Relaxed crystal structures

Cs4CoO2I (Immm), relaxed in r2SCAN:
{"group": "Immm", "cell": {"a": 8.227, "b": 8.661, "c": 9.51}, "sites": [["Co", "2a", 0, 0, 0], ["O", "4i", 0, 0, 0.1817], ["I", "2d", 0, 0.5, 0], ["Cs", "8k", 0.25, 0.25, 0.25]]}

Cs4CoO2I (C2/c), relaxed in r2SCAN:
{"group": "C2/c", "cell": {"a": 13.316, "b": 11.45, "c": 6.992, "beta": 92.26}, "sites": [["Co", "4c", 0.25, 0.25, 0], ["O", "8f", 0.3378, 0.1418, 0.9356], ["I", "4e", 0, 0.9048, 0.25], ["Cs", "4e", 0, 0.5909, 0.25], ["Cs", "4e", 0, 0.2248, 0.25], ["Cs", "8f", 0.2435, 0.0715, 0.5482]]}

Cs4CoO2Te (Imm2), relaxed in r2SCAN:
{"group": "Imm2", "cell": {"a": 8.305, "b": 9.646, "c": 8.288}, "sites": [["Co", "2a", 0, 0, 0], ["Te", "2a", 0, 0, 0.3874], ["O", "4d", 0, 0.1756, 0.9565], ["Cs", "8e", 0.2575, 0.2745, 0.1928]]}

Cs4CoO3 (Imm2), relaxed in r2SCAN:
{"group": "Imm2", "cell": {"a": 8.34, "b": 8.984, "c": 8.498}, "sites": [["Co", "2a", 0, 0, 0], ["O", "2a", 0, 0, 0.2094], ["O", "4d", 0, 0.1777, 0.9134], ["Cs", "8e", 0.2408, 0.2485, 0.2016]]}

Cs3CoO4 (I-42m), relaxed in r2SCAN:
{"group": "I-42m", "cell": {"a": 6.951, "c": 7.727}, "sites": [["Co", "2a", 0, 0, 0], ["Cs", "2b", 0, 0, 0.5], ["Cs", "4d", 0, 0.5, 0.25], ["O", "8i", 0.1575, 0.1575, 0.1007]]}

Cs4CoO2Te (Cmmm), relaxed in r2SCAN:
{"group": "Cmmm", "cell": {"a": 9.948, "b": 8.335, "c": 8.484}, "sites": [["Co", "2a", 0, 0, 0], ["O", "4g", 0.1711, 0, 0], ["Te", "2c", 0.5, 0, 0.5], ["Cs", "8m", 0.25, 0.25, 0.2396]]}

Cs4CoO2Te (I41/amd), relaxed in r2SCAN:
{"group": "I4_1/amd", "origin": 1, "cell": {"a": 8.405, "c": 19.891}, "sites": [["Co", "4a", 0, 0, 0], ["Te", "4b", 0, 0, 0.5], ["O", "8e", 0, 0, 0.0856], ["Cs", "16f", 0.2403, 0.25, 0.125]]}

Cs4CoO2I (Cmmm), relaxed in r2SCAN:
{"group": "Cmmm", "cell": {"a": 9.376, "b": 8.298, "c": 8.909}, "sites": [["Co", "2a", 0, 0, 0], ["O", "4g", 0.1851, 0, 0], ["I", "2c", 0.5, 0, 0.5], ["Cs", "8m", 0.25, 0.25, 0.216]]}
